Relaxed structures from a DFT study of interstitial H at the Σ5 (310)[001] symmetric tilt grain boundary in L12 Al3Sc

They can include metastable forms and reference structures, such as a clean host or a free molecule. Learned potentials proposed many of the starting structures, and made any amorphous part.

A slab (Al132HSc44), relaxed in r2SCAN with the first 24 atoms held:
177
Lattice="8.1732 0 0 4.0866 12.923 0 0 0 42.1" pbc="T T F"
Al 3.065 2.261 19.645
Al 7.152 2.261 19.645
Al 3.065 8.894 19.55
Al 7.152 8.894 19.55
Sc 5.108 10.706 20.662
Sc 9.195 10.706 20.662
Al 7.152 12.741 20.888
Al 11.238 12.741 20.888
Sc 5.108 3.992 20.997
Sc 9.195 3.992 20.997
Al 3.065 6.126 21.046
Al 7.152 6.126 21.046
Al 3.065 8.679 22.084
Al 7.152 8.679 22.084
Al 3.065 2.187 22.296
Al 7.152 2.187 22.296
Al 5.108 6.667 22.637
Al 9.195 6.667 22.637
Al 1.022 0.276 22.675
Al 5.108 0.276 22.675
Al 3.065 4.716 23.289
Al 7.152 4.716 23.289
Sc 7.152 11.261 23.374
Sc 11.238 11.261 23.374
Al 5.108 6.75 6.495
Al 9.195 6.75 6.495
Sc 3.064 8.952 6.647
Sc 7.151 8.952 6.647
Al 5.105 4.301 7.476
Al 9.192 4.301 7.476
Al 5.11 10.807 7.56
Al 9.197 10.807 7.56
Al 7.153 12.478 8.048
Al 11.239 12.478 8.048
Al 3.066 6.317 8.169
Al 7.153 6.317 8.169
Sc 1.024 1.639 8.608
Sc 5.111 1.639 8.607
Al 5.105 8.257 8.775
Al 9.192 8.257 8.775
Al 3.063 3.64 9.278
Al 7.15 3.64 9.278
Al 7.153 10.037 9.412
Al 11.24 10.037 9.412
Al 5.109 11.981 10.047
Al 9.196 11.981 10.047
Sc 5.109 5.612 10.135
Sc 9.195 5.612 10.135
Al 3.066 1.012 10.6
Al 7.152 1.012 10.6
Al 3.067 7.52 10.752
Al 7.153 7.52 10.752
Al 1.024 2.969 11.285
Al 5.111 2.969 11.285
Sc 5.109 9.42 11.468
Sc 9.196 9.42 11.468
Al 3.066 4.885 12.008
Al 7.153 4.885 12.009
Al 7.153 11.374 11.992
Al 11.24 11.374 11.992
Sc 1.023 0.383 12.596
Sc 5.11 0.383 12.596
Al 5.11 6.838 12.707
Al 9.196 6.838 12.707
Al 3.066 2.325 13.254
Al 7.153 2.325 13.254
Al 3.065 8.787 13.364
Al 7.151 8.787 13.364
Sc 5.11 4.253 13.965
Sc 9.196 4.253 13.965
Al 5.11 10.739 13.975
Al 9.197 10.739 13.975
Al 3.067 6.197 14.622
Al 7.153 6.197 14.622
Al 7.153 12.67 14.571
Al 11.24 12.671 14.571
Al 1.022 1.68 15.209
Al 5.109 1.68 15.209
Sc 5.109 8.146 15.291
Sc 9.196 8.145 15.291
Al 3.066 3.628 15.897
Al 7.153 3.628 15.897
Al 7.153 10.089 15.929
Al 11.239 10.089 15.929
Sc 5.109 12.041 16.53
Sc 9.196 12.041 16.53
Al 5.109 5.564 16.608
Al 9.195 5.564 16.607
Al 3.065 1.031 17.149
Al 7.152 1.031 17.149
Al 3.065 7.459 17.228
Al 7.152 7.459 17.228
Sc 1.022 2.965 17.763
Sc 5.109 2.965 17.763
Al 5.109 9.494 17.878
Al 9.195 9.494 17.878
Al 7.153 11.413 18.508
Al 11.239 11.413 18.508
Al 3.066 4.864 18.621
Al 7.153 4.865 18.621
Al 1.022 0.452 19.177
Al 5.109 0.453 19.176
Sc 5.109 6.909 19.226
Sc 9.195 6.908 19.226
Al 1.02 2.925 23.93
Al 5.108 2.923 23.93
Al 5.11 9.309 23.863
Al 9.195 9.309 23.864
Sc 3.066 7.358 24.642
Sc 7.152 7.357 24.645
Al 3.065 0.915 24.688
Al 7.151 0.916 24.688
Al 5.109 5.431 25.282
Al 9.195 5.432 25.284
Al 5.109 11.907 25.283
Al 9.196 11.905 25.285
Al 7.153 9.95 25.923
Al 11.238 9.951 25.921
Sc 3.065 3.517 25.954
Sc 7.15 3.518 25.957
Al 1.02 1.564 26.586
Al 5.109 1.564 26.587
Al 5.11 8.016 26.577
Al 9.195 8.019 26.57
Al 3.064 6.082 27.235
Al 7.153 6.083 27.241
Sc 7.152 12.542 27.23
Sc 11.239 12.539 27.229
Al 9.193 4.144 27.894
Al 5.109 4.15 27.897
Al 5.108 10.602 27.882
Al 9.195 10.604 27.882
Al 3.063 2.208 28.541
Al 7.151 2.207 28.545
Sc 3.061 8.663 28.522
Sc 7.157 8.662 28.533
Al 1.018 0.273 29.18
Al 5.11 0.275 29.179
Al 5.106 6.735 29.18
Al 9.201 6.729 29.166
Sc 3.061 4.783 29.839
Al 11.237 11.243 29.848
Al 7.153 11.255 29.826
Sc 7.155 4.796 29.854
Al 1.019 2.856 30.495
Al 5.109 2.857 30.492
Al 5.101 9.311 30.477
Al 9.203 9.298 30.495
Sc 3.059 0.923 31.109
Sc 7.149 0.919 31.121
Al 3.079 7.365 31.106
Al 7.127 7.377 31.159
Al 5.101 5.42 31.81
Al 9.197 5.456 31.817
Al 5.094 11.907 31.766
Al 9.202 11.911 31.766
Sc 7.165 9.979 32.394
Al 3.055 3.508 32.466
Al 7.145 3.487 32.467
Sc 11.225 9.905 32.464
Al 1.017 1.537 33.114
Al 5.099 1.544 33.113
Al 5.15 8.028 33.061
Al 9.117 8.053 33.176
Sc 3.052 6.171 33.726
Sc 7.132 6.072 33.768
Al 7.137 12.53 33.834
H 10.728 8.183 33.908
Al 11.225 12.474 33.882
Al 5.093 4.127 34.292
Al 9.197 4.143 34.283
Al 5.141 10.752 34.283
Al 9.12 10.775 34.295
Sc 3.05 2.228 35.076
Sc 7.151 2.218 35.075
Al 1.017 0.245 35.596
Al 5.086 0.259 35.596

A slab (Al132HSc44), relaxed in r2SCAN with the first 24 atoms held:
177
Lattice="8.1732 0 0 4.0866 12.923 0 0 0 42.1" pbc="T T F"
Al 3.065 2.261 19.645
Al 7.152 2.261 19.645
Al 3.065 8.894 19.55
Al 7.152 8.894 19.55
Sc 5.108 10.706 20.662
Sc 9.195 10.706 20.662
Al 7.152 12.741 20.888
Al 11.238 12.741 20.888
Sc 5.108 3.992 20.997
Sc 9.195 3.992 20.997
Al 3.065 6.126 21.046
Al 7.152 6.126 21.046
Al 3.065 8.679 22.084
Al 7.152 8.679 22.084
Al 3.065 2.187 22.296
Al 7.152 2.187 22.296
Al 5.108 6.667 22.637
Al 9.195 6.667 22.637
Al 1.022 0.276 22.675
Al 5.108 0.276 22.675
Al 3.065 4.716 23.289
Al 7.152 4.716 23.289
Sc 7.152 11.261 23.374
Sc 11.238 11.261 23.374
H 10.038 7.894 5.302
Al 5.126 6.741 6.511
Al 9.309 6.784 6.467
Sc 3.071 8.929 6.607
Sc 7.115 8.984 6.657
Al 5.121 4.302 7.48
Al 9.224 4.373 7.494
Al 5.106 10.838 7.551
Al 9.203 10.801 7.585
Al 7.157 12.486 8.044
Al 11.241 12.499 8.049
Al 3.063 6.321 8.201
Al 7.211 6.334 8.153
Sc 5.113 1.65 8.612
Sc 1.033 1.651 8.597
Al 9.197 8.217 8.745
Al 5.118 8.26 8.774
Al 3.068 3.646 9.286
Al 7.158 3.651 9.268
Al 7.151 10.035 9.403
Al 11.256 10.034 9.396
Al 5.111 11.99 10.042
Al 9.202 11.994 10.045
Sc 5.113 5.614 10.134
Sc 9.191 5.607 10.18
Al 3.066 1.015 10.599
Al 7.157 1.018 10.596
Al 3.07 7.522 10.753
Al 7.151 7.522 10.752
Al 1.024 2.966 11.281
Al 5.115 2.969 11.288
Sc 9.199 9.424 11.446
Sc 5.114 9.422 11.462
Al 3.075 4.89 12.015
Al 7.146 4.888 12.014
Al 7.155 11.377 11.986
Al 11.242 11.377 11.984
Sc 1.023 0.386 12.594
Sc 5.111 0.382 12.596
Al 5.112 6.845 12.708
Al 9.196 6.851 12.714
Al 3.069 2.326 13.253
Al 7.151 2.324 13.256
Al 3.066 8.795 13.361
Al 7.153 8.79 13.361
Sc 5.111 4.257 13.965
Sc 9.195 4.258 13.96
Al 5.113 10.74 13.973
Al 9.198 10.741 13.97
Al 3.068 6.2 14.622
Al 7.151 6.201 14.626
Al 7.155 12.672 14.569
Al 11.24 12.671 14.569
Al 1.022 1.683 15.207
Al 5.11 1.681 15.209
Sc 5.109 8.148 15.295
Sc 9.197 8.148 15.29
Al 3.065 3.629 15.896
Al 7.153 3.629 15.896
Al 7.153 10.091 15.926
Al 11.239 10.092 15.927
Sc 5.11 12.043 16.528
Sc 9.196 12.042 16.53
Al 5.108 5.566 16.608
Al 9.195 5.566 16.607
Al 3.066 1.033 17.148
Al 7.151 1.033 17.148
Al 3.065 7.46 17.228
Al 7.152 7.46 17.228
Sc 1.022 2.966 17.763
Sc 5.109 2.967 17.764
Al 5.109 9.495 17.877
Al 9.196 9.495 17.877
Al 7.153 11.414 18.507
Al 11.239 11.414 18.507
Al 3.066 4.865 18.62
Al 7.152 4.865 18.62
Al 1.022 0.453 19.176
Al 5.109 0.453 19.176
Sc 5.108 6.91 19.228
Sc 9.195 6.909 19.227
Al 1.021 2.923 23.929
Al 5.107 2.923 23.929
Al 5.109 9.308 23.864
Al 9.196 9.308 23.864
Sc 3.065 7.354 24.644
Sc 7.151 7.354 24.644
Al 3.064 0.916 24.686
Al 7.151 0.916 24.686
Al 5.108 5.429 25.287
Al 9.194 5.429 25.287
Al 5.109 11.904 25.281
Al 9.196 11.904 25.281
Al 7.152 9.946 25.919
Al 11.239 9.945 25.919
Sc 3.063 3.516 25.958
Sc 7.15 3.516 25.958
Al 1.021 1.565 26.587
Al 5.107 1.565 26.587
Al 5.108 8.012 26.576
Al 9.195 8.012 26.576
Al 3.063 6.079 27.248
Al 7.15 6.079 27.248
Sc 7.152 12.541 27.221
Sc 11.238 12.541 27.221
Al 5.107 4.146 27.904
Al 9.194 4.146 27.904
Al 5.108 10.597 27.869
Al 9.194 10.597 27.869
Al 3.064 2.208 28.544
Al 7.15 2.208 28.544
Sc 3.065 8.655 28.533
Sc 7.151 8.655 28.533
Al 1.022 0.277 29.17
Al 5.109 0.277 29.17
Al 5.108 6.727 29.181
Al 9.194 6.727 29.181
Al 7.152 11.25 29.813
Al 11.239 11.25 29.813
Sc 3.064 4.791 29.867
Sc 7.151 4.791 29.867
Al 1.022 2.85 30.499
Al 5.109 2.85 30.499
Al 5.108 9.301 30.47
Al 9.194 9.301 30.47
Sc 3.065 0.907 31.115
Sc 7.152 0.907 31.115
Al 3.064 7.376 31.182
Al 7.151 7.376 31.182
Al 5.109 11.907 31.744
Al 9.195 11.907 31.744
Al 5.108 5.422 31.834
Al 9.195 5.422 31.834
Sc 7.152 9.974 32.37
Sc 11.239 9.974 32.37
Al 3.064 3.471 32.478
Al 7.151 3.471 32.478
Al 1.022 1.52 33.118
Al 5.108 1.52 33.118
Al 5.107 8.034 33.09
Al 9.194 8.034 33.09
Sc 3.064 6.076 33.779
Sc 7.151 6.076 33.779
Al 7.152 12.477 33.857
Al 11.238 12.477 33.857
Al 5.108 4.102 34.297
Al 9.194 4.102 34.297
Al 5.11 10.725 34.256
Al 9.197 10.725 34.256
Sc 3.064 2.188 35.085
Sc 7.151 2.188 35.085
Al 1.02 0.213 35.594
Al 5.106 0.213 35.593

A slab (Al132HSc44), relaxed in r2SCAN with the first 24 atoms held:
177
Lattice="8.1732 0 0 4.0866 12.923 0 0 0 42.1" pbc="T T F"
Al 3.065 2.261 19.645
Al 7.152 2.261 19.645
Al 3.065 8.894 19.55
Al 7.152 8.894 19.55
Sc 5.108 10.706 20.662
Sc 9.195 10.706 20.662
Al 7.152 12.741 20.888
Al 11.238 12.741 20.888
Sc 5.108 3.992 20.997
Sc 9.195 3.992 20.997
Al 3.065 6.126 21.046
Al 7.152 6.126 21.046
Al 3.065 8.679 22.084
Al 7.152 8.679 22.084
Al 3.065 2.187 22.296
Al 7.152 2.187 22.296
Al 5.108 6.667 22.637
Al 9.195 6.667 22.637
Al 1.022 0.276 22.675
Al 5.108 0.276 22.675
Al 3.065 4.716 23.289
Al 7.152 4.716 23.289
Sc 7.152 11.261 23.374
Sc 11.238 11.261 23.374
Al 5.109 6.752 6.494
Al 9.195 6.752 6.494
Sc 3.065 8.954 6.647
Sc 7.152 8.954 6.647
Al 5.105 4.302 7.476
Al 9.192 4.302 7.476
Al 5.111 10.808 7.56
Al 9.197 10.808 7.56
Al 7.153 12.479 8.048
Al 11.24 12.479 8.048
Al 3.067 6.318 8.169
Al 7.153 6.318 8.169
Sc 1.025 1.64 8.607
Sc 5.112 1.64 8.607
Al 5.106 8.258 8.774
Al 9.192 8.258 8.774
Al 3.064 3.641 9.278
Al 7.151 3.641 9.278
Al 7.153 10.038 9.412
Al 11.24 10.038 9.412
Al 5.109 11.982 10.047
Al 9.196 11.982 10.047
Sc 5.109 5.613 10.134
Sc 9.196 5.613 10.134
Al 3.066 1.013 10.6
Al 7.153 1.013 10.6
Al 3.067 7.521 10.752
Al 7.154 7.521 10.752
Al 1.025 2.97 11.285
Al 5.111 2.97 11.285
Sc 5.11 9.421 11.468
Sc 9.197 9.421 11.467
Al 3.067 4.886 12.008
Al 7.153 4.886 12.008
Al 7.153 11.375 11.992
Al 11.24 11.375 11.992
Sc 1.023 0.383 12.596
Sc 5.11 0.383 12.596
Al 5.11 6.839 12.707
Al 9.197 6.839 12.707
Al 3.067 2.325 13.254
Al 7.153 2.325 13.254
Al 3.065 8.788 13.364
Al 7.152 8.788 13.364
Sc 5.11 4.254 13.965
Sc 9.197 4.254 13.965
Al 5.11 10.739 13.974
Al 9.197 10.739 13.974
Al 3.067 6.197 14.622
Al 7.154 6.197 14.622
Al 7.153 12.671 14.571
Al 11.24 12.671 14.571
Al 1.023 1.681 15.209
Al 5.109 1.681 15.209
Sc 5.11 8.146 15.291
Sc 9.196 8.146 15.291
Al 3.066 3.628 15.897
Al 7.153 3.628 15.897
Al 7.153 10.09 15.929
Al 11.239 10.09 15.929
Sc 5.109 12.041 16.53
Sc 9.196 12.041 16.53
Al 5.109 5.565 16.607
Al 9.196 5.565 16.608
Al 3.065 1.032 17.149
Al 7.152 1.032 17.149
Al 3.065 7.46 17.228
Al 7.152 7.46 17.228
Sc 1.022 2.965 17.763
Sc 5.109 2.965 17.763
Al 5.109 9.495 17.878
Al 9.196 9.495 17.878
Al 7.153 11.413 18.507
Al 11.24 11.413 18.507
Al 3.066 4.865 18.621
Al 7.153 4.865 18.621
Al 1.022 0.452 19.176
Al 5.109 0.453 19.176
Sc 5.109 6.909 19.227
Sc 9.196 6.909 19.226
Al 1.021 2.923 23.93
Al 5.107 2.922 23.929
Al 5.109 9.308 23.864
Al 9.196 9.309 23.864
Sc 3.064 7.354 24.644
Sc 7.152 7.354 24.643
Al 3.063 0.916 24.686
Al 7.153 0.916 24.685
Al 5.108 5.431 25.288
Al 9.195 5.43 25.287
Al 5.109 11.902 25.281
Al 9.196 11.905 25.28
Al 7.153 9.945 25.919
Al 11.239 9.945 25.919
Sc 3.064 3.516 25.961
Sc 7.15 3.516 25.961
Al 1.021 1.564 26.588
Al 5.108 1.564 26.585
Al 5.109 8.014 26.577
Al 9.195 8.012 26.577
Al 3.063 6.082 27.248
Al 7.152 6.082 27.248
Sc 7.151 12.541 27.218
Sc 11.24 12.541 27.218
Al 5.108 4.149 27.903
Al 9.194 4.146 27.905
Al 5.109 10.596 27.871
Al 9.195 10.6 27.87
Al 3.069 2.206 28.546
Al 7.146 2.206 28.546
Sc 3.062 8.656 28.536
Sc 7.155 8.656 28.537
Al 1.023 0.272 29.17
Al 5.109 0.267 29.172
Al 5.108 6.727 29.18
Al 9.194 6.728 29.184
Al 7.147 11.248 29.812
Al 11.245 11.247 29.812
Sc 3.064 4.793 29.863
Sc 7.153 4.793 29.862
Al 1.023 2.846 30.498
Al 5.109 2.849 30.506
Al 5.109 9.296 30.474
Al 9.195 9.307 30.483
Sc 3.065 0.901 31.115
Sc 7.153 0.901 31.115
Al 3.066 7.372 31.185
Al 7.151 7.372 31.184
Al 9.196 11.912 31.743
Al 5.109 5.409 31.832
Al 9.195 5.41 31.836
Al 5.11 11.899 31.76
Sc 7.155 9.967 32.376
Sc 11.237 9.967 32.377
Al 3.062 3.464 32.469
Al 7.156 3.465 32.47
Al 1.023 1.496 33.12
Al 5.11 1.513 33.087
Al 5.108 8.028 33.085
Al 9.194 8.018 33.097
Sc 3.072 6.056 33.779
Sc 7.145 6.058 33.779
Al 7.158 12.477 33.808
Al 11.234 12.477 33.808
Al 5.11 4.065 34.296
Al 9.195 4.079 34.295
Al 5.112 10.713 34.289
Al 9.198 10.679 34.312
Sc 3.071 2.153 35.077
Sc 7.147 2.153 35.076
Al 1.021 0.162 35.599
Al 5.107 0.151 35.636
H 9.196 11.286 35.969

A slab (Al132HSc44), relaxed in r2SCAN with the first 24 atoms held:
177
Lattice="8.1732 0 0 4.0866 12.923 0 0 0 42.1" pbc="T T F"
Al 3.065 2.261 19.645
Al 7.152 2.261 19.645
Al 3.065 8.894 19.55
Al 7.152 8.894 19.55
Sc 5.108 10.706 20.662
Sc 9.195 10.706 20.662
Al 7.152 12.741 20.888
Al 11.238 12.741 20.888
Sc 5.108 3.992 20.997
Sc 9.195 3.992 20.997
Al 3.065 6.126 21.046
Al 7.152 6.126 21.046
Al 3.065 8.679 22.084
Al 7.152 8.679 22.084
Al 3.065 2.187 22.296
Al 7.152 2.187 22.296
Al 5.108 6.667 22.637
Al 9.195 6.667 22.637
Al 1.022 0.276 22.675
Al 5.108 0.276 22.675
Al 3.065 4.716 23.289
Al 7.152 4.716 23.289
Sc 7.152 11.261 23.374
Sc 11.238 11.261 23.374
Al 5.109 6.751 6.495
Al 9.196 6.751 6.495
Sc 3.065 8.953 6.647
Sc 7.152 8.953 6.647
Al 5.106 4.302 7.476
Al 9.192 4.302 7.476
Al 5.111 10.808 7.56
Al 9.198 10.807 7.561
Al 7.154 12.478 8.048
Al 11.24 12.478 8.048
Al 3.067 6.317 8.169
Al 7.154 6.317 8.169
Sc 1.025 1.639 8.607
Sc 5.112 1.639 8.607
Al 5.106 8.258 8.775
Al 9.193 8.258 8.775
Al 3.064 3.641 9.277
Al 7.151 3.64 9.277
Al 7.154 10.037 9.412
Al 11.24 10.037 9.412
Al 5.11 11.982 10.047
Al 9.196 11.982 10.047
Sc 5.109 5.612 10.134
Sc 9.196 5.612 10.134
Al 3.066 1.013 10.6
Al 7.153 1.013 10.6
Al 3.067 7.52 10.752
Al 7.154 7.52 10.752
Al 1.025 2.969 11.285
Al 5.112 2.969 11.285
Sc 5.11 9.421 11.468
Sc 9.197 9.421 11.468
Al 3.067 4.886 12.008
Al 7.153 4.886 12.008
Al 7.153 11.375 11.992
Al 11.24 11.375 11.992
Sc 1.024 0.383 12.596
Sc 5.11 0.383 12.596
Al 5.11 6.838 12.707
Al 9.197 6.838 12.707
Al 3.067 2.325 13.254
Al 7.153 2.325 13.254
Al 3.065 8.787 13.364
Al 7.152 8.787 13.364
Sc 5.11 4.253 13.965
Sc 9.197 4.253 13.965
Al 5.111 10.739 13.974
Al 9.197 10.739 13.974
Al 3.067 6.197 14.622
Al 7.154 6.197 14.622
Al 7.153 12.67 14.571
Al 11.24 12.671 14.571
Al 1.023 1.68 15.209
Al 5.109 1.68 15.209
Sc 5.11 8.145 15.291
Sc 9.197 8.145 15.291
Al 3.066 3.628 15.897
Al 7.153 3.628 15.897
Al 7.153 10.089 15.929
Al 11.24 10.089 15.929
Sc 5.11 12.041 16.53
Sc 9.196 12.041 16.53
Al 5.109 5.564 16.607
Al 9.196 5.564 16.607
Al 3.065 1.032 17.149
Al 7.152 1.032 17.149
Al 3.066 7.459 17.228
Al 7.152 7.459 17.228
Sc 1.022 2.965 17.763
Sc 5.109 2.965 17.763
Al 5.109 9.494 17.878
Al 9.196 9.494 17.878
Al 7.153 11.413 18.507
Al 11.24 11.413 18.507
Al 3.066 4.864 18.621
Al 7.153 4.864 18.621
Al 1.022 0.453 19.177
Al 5.109 0.453 19.176
Sc 5.109 6.909 19.227
Sc 9.195 6.909 19.227
Al 1.021 2.921 23.929
Al 5.107 2.922 23.929
Al 5.109 9.309 23.864
Al 9.196 9.309 23.865
Sc 3.065 7.357 24.646
Sc 7.153 7.357 24.644
Al 3.064 0.915 24.685
Al 7.15 0.915 24.685
Al 5.109 5.432 25.282
Al 9.195 5.432 25.283
Al 5.109 11.904 25.282
Al 9.196 11.904 25.282
Al 7.153 9.947 25.923
Al 11.239 9.948 25.922
Sc 3.063 3.518 25.955
Sc 7.15 3.518 25.955
Al 1.02 1.564 26.58
Al 5.108 1.565 26.581
Al 5.11 8.018 26.579
Al 9.196 8.019 26.578
Al 3.066 6.086 27.246
Al 7.152 6.086 27.246
Sc 7.152 12.54 27.223
Sc 11.24 12.54 27.225
Al 9.193 4.148 27.896
Al 5.109 4.152 27.892
Al 5.109 10.597 27.874
Al 9.197 10.597 27.875
Al 3.065 2.208 28.531
Al 7.151 2.208 28.534
Sc 3.067 8.658 28.542
Sc 7.155 8.661 28.541
Al 1.022 0.278 29.168
Al 5.111 0.272 29.166
Al 5.11 6.736 29.184
Al 9.197 6.733 29.182
Sc 3.072 4.8 29.842
Al 7.155 11.248 29.823
Al 11.241 11.248 29.823
Sc 7.148 4.8 29.852
Al 5.106 2.849 30.476
Al 1.025 2.852 30.483
Al 5.11 9.302 30.488
Al 9.201 9.3 30.491
Sc 3.073 0.904 31.096
Sc 7.149 0.907 31.109
Al 3.074 7.372 31.212
Al 7.158 7.384 31.185
Al 5.113 11.911 31.748
Al 5.105 5.424 31.83
Al 9.207 5.441 31.803
Al 9.198 11.91 31.753
Al 3.058 3.461 32.402
Al 7.187 3.471 32.421
Sc 7.155 9.975 32.399
Sc 11.246 9.989 32.395
Al 1.034 1.516 33.093
Al 5.102 1.54 33.107
Al 5.099 8.023 33.117
Al 9.217 8.036 33.127
Sc 7.171 6.072 33.744
Sc 3.073 5.986 33.82
Al 7.159 12.517 33.861
Al 11.241 12.499 33.877
Al 9.158 4.098 34.238
Al 5.183 4.118 34.298
Al 5.123 10.764 34.275
Al 9.194 10.761 34.277
Sc 3.068 2.31 35.048
Sc 7.168 2.215 35.058
H 3.636 4.417 35.179
Al 1.043 0.273 35.594
Al 5.092 0.282 35.596
